Relaxed structures from a DFT study of the gas-phase reaction MoCl5 + Si(OH)(NH2)3 → Mo(OSi(NH2)3)Cl4 + HCl; second reactant: a molecular model of a silanol on nitride, surface modeled: silicon nitride

They can include metastable forms and fragments. Learned potentials proposed many of the starting structures.

A free molecule (4 Cl, 6 H, 1 Mo, 3 N, 1 O and 1 Si atoms, doublet), relaxed in ωB97X-D3(BJ):
16
pbc="F F F"
Mo -0.42 1.815 -1.247
Cl 0.943 0.536 -2.615
Cl 1.133 3.447 -1.504
Cl -1.867 3.473 -0.634
Cl -2.139 0.959 -2.463
N -0.291 -0.811 2.331
H -0.082 -0.109 3.022
H -0.924 -1.522 2.654
Si 0.171 -0.714 0.714
N -0.77 -1.735 -0.248
H -0.354 -2.144 -1.071
H -1.759 -1.578 -0.376
N 1.829 -0.82 0.455
H 2.282 -0.523 -0.394
H 2.452 -1.209 1.143
O -0.205 0.935 0.233

The products' complex (5 Cl, 7 H, 1 Mo, 3 N, 1 O and 1 Si atoms, doublet), relaxed in ωB97X-D3(BJ):
18
pbc="F F F"
Mo -0.886 1.657 0.231
Cl -0.094 2.035 -1.967
Cl 0.309 3.494 0.864
Cl -1.417 1.284 2.47
Cl -2.877 2.575 -0.226
Cl -1.087 -0.93 -3.604
N 0.899 -1.838 -0.898
H 1.626 -2.528 -0.812
H 0.53 -1.738 -1.833
Si 0.341 -0.904 0.372
N 1.123 0.655 0.681
H 1.456 0.867 1.614
H 1.8 0.974 -0.004
N 0.258 -1.747 1.826
H -0.039 -2.711 1.83
H -0.008 -1.268 2.674
O -1.058 -0.117 -0.137
H -0.877 0.239 -3.081

The reactants' complex (5 Cl, 7 H, 1 Mo, 3 N, 1 O and 1 Si atoms, doublet), relaxed in ωB97X-D3(BJ):
18
pbc="F F F"
Mo -1.584 -1.706 -0.808
Cl -2.687 0.14 -1.583
Cl 0.149 -1.226 -2.222
Cl -0.159 -3.171 0.249
Cl -2.926 -1.769 1.059
Cl -2.685 -3.169 -2.01
N 0.728 1.756 1.78
H 0.206 2.611 1.877
H 1.355 1.582 2.547
Si 0.788 0.807 0.371
N 2.076 -0.289 0.39
H 2.93 -0.086 -0.105
H 1.891 -1.28 0.44
N 0.671 1.823 -0.977
H 0.538 2.815 -0.876
H 0.39 1.479 -1.881
O -0.58 -0.23 0.474
H -1.101 -0.087 1.276
